Relaxed structures: Im-3m Fe(110) on Pm-3m KZnF3(110)

4 cells of Fe(110) on 1 of KZnF3(110), with [1-10] along [001]; the film is strained by −0.1% and −0.1% in the plane and +0.1% along its normal. The learned potential PET-MAD placed the film on the substrate, for up to three pairs of terminations. DFT then relaxed up to 6 Å on each side of the interface, with the rest of the substrate held and the rest of the film rigid, and the same atoms of each slab alone.

The interface (F21Fe24K7Zn7), relaxed in r2SCAN+rVV10:
59
Lattice="4.0344 0 0 0 5.7055 0 0 0 44.8" pbc="T T F"
F 2.018 4.292 6.915
K 4.034 5.515 7.992
F 4.032 2.564 8.074
Zn 2.015 2.871 8.132
F 2.017 1.279 9.326
F 2.014 4.135 9.674
F 0 0.022 10.921
K 0 2.811 10.947
Zn 2.017 5.703 10.917
F 2.017 1.426 12.352
F 2.017 4.279 12.352
K 0 0 13.779
F 0 2.853 13.779
Zn 2.017 2.853 13.779
F 2.017 1.426 15.205
F 2.017 4.279 15.205
F 0 0 16.631
Zn 2.017 0 16.631
K 0 2.853 16.631
F 2.017 1.426 18.058
F 2.017 4.279 18.058
K 0 0 19.484
F 0 2.853 19.484
Zn 2.017 2.853 19.484
F 2.017 1.426 20.91
F 2.017 4.279 20.91
F 4.031 0.001 22.243
Zn 2.013 0 22.326
K 4.029 2.853 22.329
F 2.009 1.431 23.795
F 2.009 4.272 23.793
K 0.001 5.704 24.795
F 4.019 2.853 24.981
Zn 2.003 2.85 25.391
F 2.027 5.7 26.365
Fe 1.649 1.472 27.78
Fe 3.668 2.847 27.768
Fe 1.649 4.223 27.78
Fe 3.659 5.7 27.929
Fe 3.64 1.436 29.838
Fe 1.623 2.847 29.824
Fe 3.64 4.259 29.838
Fe 1.618 5.7 29.821
Fe 1.609 1.423 31.846
Fe 1.609 4.271 31.846
Fe 3.625 5.7 31.844
Fe 3.627 2.847 31.85
Fe 3.62 1.421 33.865
Fe 1.603 2.847 33.865
Fe 3.62 4.273 33.865
Fe 1.603 5.7 33.865
Fe 1.603 1.421 35.886
Fe 3.62 2.847 35.886
Fe 1.603 4.273 35.886
Fe 3.62 5.7 35.886
Fe 3.62 1.421 37.906
Fe 1.603 2.847 37.906
Fe 3.62 4.273 37.906
Fe 1.603 5.7 37.906

The strained slab of Im-3m Fe(110) alone (Fe24), relaxed in r2SCAN+rVV10:
24
Lattice="4.0344 0 0 0 5.7055 0 0 0 24" pbc="T T F"
Fe 1.576 1.417 6.958
Fe 3.593 2.843 6.958
Fe 1.576 4.269 6.958
Fe 3.593 5.696 6.958
Fe 3.593 1.417 8.962
Fe 1.576 2.843 8.962
Fe 3.593 4.269 8.962
Fe 1.576 5.696 8.962
Fe 1.576 1.417 10.985
Fe 3.593 2.843 10.985
Fe 1.576 4.269 10.985
Fe 3.593 5.696 10.985
Fe 3.593 1.417 13.01
Fe 1.576 2.843 13.01
Fe 3.593 4.269 13.01
Fe 1.576 5.696 13.01
Fe 1.576 1.417 15.031
Fe 3.593 2.843 15.031
Fe 1.576 4.269 15.031
Fe 3.593 5.696 15.031
Fe 3.593 1.417 17.051
Fe 1.576 2.843 17.051
Fe 3.593 4.269 17.051
Fe 1.576 5.696 17.051
